Relaxed structures: Pm-3m ScAl3(111) on Fm-3m BaTe(100)

5 cells of ScAl3(111) on 6 of BaTe(100), with [1-21] along [011]; the film is strained by +3.3% and −0.6% in the plane and −0.4% along its normal. The learned potential PET-MAD placed the film on the substrate, for up to three pairs of terminations. DFT then relaxed up to 6 Å on each side of the interface, with the rest of the substrate held and the rest of the film rigid, and the same atoms of each slab alone.

The interface (75 Al, 36 Ba, 25 Sc and 36 Te atoms), relaxed in r2SCAN+rVV10:
172
Lattice="-9.9285 0 0 -4.9642 -14.8927 0 0 0 43.2" pbc="T T F"
Te -14.888 -14.888 6.56
Te -9.924 -14.888 6.56
Ba -12.404 -12.408 6.639
Ba -7.44 -12.408 6.639
Te -9.924 -9.924 6.56
Te -4.959 -9.924 6.56
Ba -12.404 -7.443 6.639
Ba -7.44 -7.443 6.639
Te -9.924 -4.959 6.56
Te -4.959 -4.959 6.56
Ba -7.44 -2.479 6.639
Ba -2.476 -2.479 6.639
Ba -14.886 -14.887 10.04
Ba -9.922 -14.887 10.04
Ba -9.922 -9.923 10.04
Ba -4.958 -9.923 10.04
Ba -9.922 -4.959 10.04
Ba -4.958 -4.959 10.04
Te -12.407 -12.404 10.061
Te -7.442 -12.404 10.061
Te -12.407 -7.44 10.061
Te -7.442 -7.44 10.061
Te -7.442 -2.476 10.061
Te -2.478 -2.476 10.061
Ba -12.411 -12.411 13.562
Ba -7.446 -12.411 13.562
Te -9.929 -9.928 13.562
Te -4.964 -9.928 13.562
Ba -7.446 -7.446 13.562
Ba -2.482 -7.446 13.562
Te -9.929 -4.964 13.562
Te -4.964 -4.964 13.562
Ba -7.446 -2.482 13.562
Ba -2.482 -2.482 13.562
Te -4.964 0 13.562
Te 0 0 13.562
Te -12.411 -12.411 17.073
Te -7.446 -12.411 17.073
Ba -9.929 -9.928 17.073
Ba -4.964 -9.928 17.073
Te -7.446 -7.446 17.073
Te -2.482 -7.446 17.073
Ba -9.929 -4.964 17.073
Ba -4.964 -4.964 17.073
Te -7.446 -2.482 17.073
Te -2.482 -2.482 17.073
Ba -4.964 0 17.073
Ba 0 0 17.073
Ba -12.43 -12.415 20.546
Te -9.943 -4.972 20.548
Te -4.981 -4.965 20.544
Ba -7.46 -12.414 20.604
Te -9.937 -9.922 20.582
Te -4.986 -9.926 20.569
Ba -7.457 -7.467 20.604
Ba -2.502 -7.448 20.55
Ba -7.467 -2.489 20.552
Ba -2.492 -2.472 20.603
Te -4.972 -0.015 20.579
Te -0.022 -0.011 20.57
Te -12.457 -12.425 23.963
Te -2.532 -7.296 24
Ba -9.949 -5.01 23.996
Ba -4.983 -4.934 23.99
Te -7.491 -2.648 24.009
Te -7.467 -12.41 24.095
Ba -10.125 -9.905 24.081
Ba -4.854 -9.892 24.079
Ba -9.828 -0.056 24.08
Ba -5.147 -0.039 24.071
Te -7.454 -7.594 24.321
Te -2.492 -2.362 24.315
Al -7.654 -12.452 26.899
Sc -12.584 -12.443 27
Al -7.645 -6.38 27.017
Al -2.68 -3.616 27.018
Sc -2.667 -6.573 27.069
Sc -7.631 -3.423 27.075
Al -12.61 -9.519 27.166
Sc -7.636 -9.414 27.159
Al -5.118 -8.042 27.237
Al -10.092 -7.934 27.242
Al -5.128 -2.059 27.248
Al -10.079 -1.949 27.231
Sc -2.671 -0.591 27.171
Al -7.644 -0.472 27.168
Al -5.159 -13.965 27.27
Al -10.071 -13.898 27.287
Al -10.069 -10.999 27.286
Al -5.16 -10.924 27.263
Al -10.096 -5.048 27.285
Al -5.135 -4.951 27.28
Al -13.45 -13.923 29.527
Al -10.966 -12.443 29.534
Al -13.45 -10.96 29.523
Al -8.502 -7.955 29.537
Al -3.527 -7.994 29.541
Al -10.97 -6.48 29.541
Al -8.482 -4.967 29.545
Al -3.516 -5.024 29.54
Al -6.005 -3.51 29.544
Al -8.488 -2 29.537
Al -8.492 -13.954 29.561
Sc -6.043 -12.442 29.581
Al -8.495 -10.931 29.564
Sc -10.966 -9.455 29.623
Al -6.008 -9.469 29.558
Sc -6.021 -6.506 29.569
Sc -10.985 -3.483 29.567
Al -3.54 -2.038 29.551
Sc -6.002 -0.538 29.626
Al -1.041 -0.52 29.559
Al -11.784 -13.93 31.92
Al -6.818 -13.929 31.92
Sc -9.302 -12.441 31.919
Al -4.342 -12.442 31.922
Al -11.782 -10.95 31.92
Al -6.82 -10.951 31.92
Al -9.306 -9.464 31.922
Sc -4.338 -9.463 31.919
Al -11.784 -7.973 31.92
Al -6.818 -7.971 31.92
Sc -9.302 -6.484 31.919
Al -4.342 -6.485 31.922
Al -6.82 -4.994 31.92
Al -1.854 -4.993 31.92
Al -9.306 -3.507 31.922
Sc -4.338 -3.506 31.919
Al -6.818 -2.014 31.92
Al -1.855 -2.016 31.92
Sc -9.302 -0.527 31.919
Al -4.342 -0.528 31.922
Sc -12.603 -12.44 34.229
Sc -7.639 -9.462 34.229
Sc -2.675 -6.483 34.229
Sc -7.639 -3.505 34.229
Sc -2.675 -0.526 34.229
Al -10.112 -13.912 34.289
Al -5.147 -13.943 34.287
Al -7.641 -12.44 34.288
Al -10.111 -10.965 34.287
Al -5.148 -10.934 34.289
Al -12.606 -9.461 34.288
Al -10.112 -7.955 34.289
Al -5.147 -7.986 34.287
Al -7.641 -6.482 34.288
Al -10.111 -5.008 34.287
Al -5.148 -4.977 34.289
Al -2.677 -3.504 34.288
Al -10.112 -1.998 34.289
Al -5.147 -2.029 34.287
Al -7.641 -0.525 34.288
Sc -5.944 -12.437 36.594
Sc -10.908 -9.459 36.594
Sc -5.944 -6.48 36.594
Sc -10.908 -3.502 36.594
Sc -5.944 -0.523 36.594
Al -13.413 -13.973 36.661
Al -8.448 -13.881 36.66
Al -10.91 -12.436 36.676
Al -8.449 -10.994 36.661
Al -13.412 -10.903 36.66
Al -5.946 -9.457 36.676
Al -3.485 -8.016 36.661
Al -8.448 -7.924 36.66
Al -10.91 -6.479 36.676
Al -8.449 -5.037 36.661
Al -3.484 -4.946 36.66
Al -5.945 -3.5 36.676
Al -3.485 -2.058 36.661
Al -8.448 -1.967 36.66
Al -0.981 -0.521 36.676

The strained slab of Pm-3m ScAl3(111) alone (75 Al and 25 Sc atoms), relaxed in r2SCAN+rVV10:
100
Lattice="-9.9285 0 0 -4.9642 -14.8927 0 0 0 23.04" pbc="T T F"
Al -5.142 -13.988 6.716
Al -10.106 -13.89 6.716
Al -7.655 -12.451 6.696
Al -10.106 -11.01 6.716
Al -5.141 -10.911 6.716
Al -12.619 -9.472 6.696
Al -5.142 -8.031 6.716
Al -10.106 -7.933 6.716
Al -7.655 -6.494 6.696
Al -10.106 -5.053 6.716
Al -5.142 -4.954 6.716
Al -2.691 -3.515 6.696
Al -5.142 -2.074 6.716
Al -10.106 -1.976 6.716
Al -7.655 -0.537 6.696
Sc -12.611 -12.452 6.846
Sc -7.646 -9.473 6.846
Sc -2.682 -6.495 6.847
Sc -7.646 -3.516 6.847
Sc -2.682 -0.538 6.847
Al -13.436 -13.964 9.137
Al -8.469 -13.909 9.13
Al -10.919 -12.444 9.137
Al -8.472 -10.985 9.137
Al -13.433 -10.931 9.13
Al -5.955 -9.465 9.137
Al -8.469 -7.952 9.13
Al -3.507 -8.007 9.137
Al -10.919 -6.487 9.137
Al -8.472 -5.028 9.137
Al -3.505 -4.974 9.13
Al -5.955 -3.508 9.137
Al -8.469 -1.995 9.13
Al -3.507 -2.05 9.137
Al -0.991 -0.53 9.137
Sc -5.974 -12.445 9.185
Sc -10.938 -9.467 9.185
Sc -5.974 -6.488 9.185
Sc -10.938 -3.51 9.185
Sc -5.974 -0.531 9.185
Al -11.764 -13.933 11.518
Al -6.798 -13.932 11.517
Sc -9.282 -12.445 11.516
Al -4.322 -12.446 11.519
Al -11.763 -10.954 11.517
Al -6.8 -10.955 11.518
Al -9.287 -9.467 11.519
Sc -4.318 -9.466 11.516
Al -11.764 -7.976 11.518
Al -6.798 -7.975 11.517
Sc -9.282 -6.488 11.516
Al -4.322 -6.489 11.519
Al -6.8 -4.998 11.518
Al -1.834 -4.997 11.517
Al -9.287 -3.51 11.519
Sc -4.318 -3.509 11.516
Al -6.799 -2.018 11.517
Al -1.836 -2.019 11.518
Sc -9.282 -0.531 11.516
Al -4.322 -0.532 11.519
Sc -12.584 -12.444 13.827
Sc -7.62 -9.465 13.827
Sc -2.655 -6.487 13.827
Sc -7.62 -3.508 13.827
Sc -2.655 -0.53 13.827
Al -10.092 -13.916 13.886
Al -5.127 -13.947 13.884
Al -7.622 -12.443 13.886
Al -10.091 -10.969 13.884
Al -5.128 -10.937 13.886
Al -12.586 -9.465 13.886
Al -10.092 -7.959 13.886
Al -5.127 -7.99 13.884
Al -7.622 -6.486 13.886
Al -10.091 -5.011 13.884
Al -5.128 -4.98 13.886
Al -2.658 -3.507 13.886
Al -10.092 -2.002 13.886
Al -5.127 -2.033 13.884
Al -7.622 -0.529 13.886
Sc -5.924 -12.441 16.191
Sc -10.888 -9.462 16.191
Sc -5.924 -6.484 16.191
Sc -10.888 -3.505 16.191
Sc -5.924 -0.527 16.191
Al -13.394 -13.976 16.258
Al -8.429 -13.885 16.258
Al -10.89 -12.439 16.273
Al -8.43 -10.998 16.258
Al -13.393 -10.906 16.258
Al -5.926 -9.461 16.273
Al -3.465 -8.019 16.258
Al -8.429 -7.928 16.258
Al -10.89 -6.482 16.273
Al -8.43 -5.041 16.258
Al -3.464 -4.949 16.258
Al -5.926 -3.504 16.273
Al -3.465 -2.062 16.258
Al -8.429 -1.971 16.258
Al -0.962 -0.525 16.273
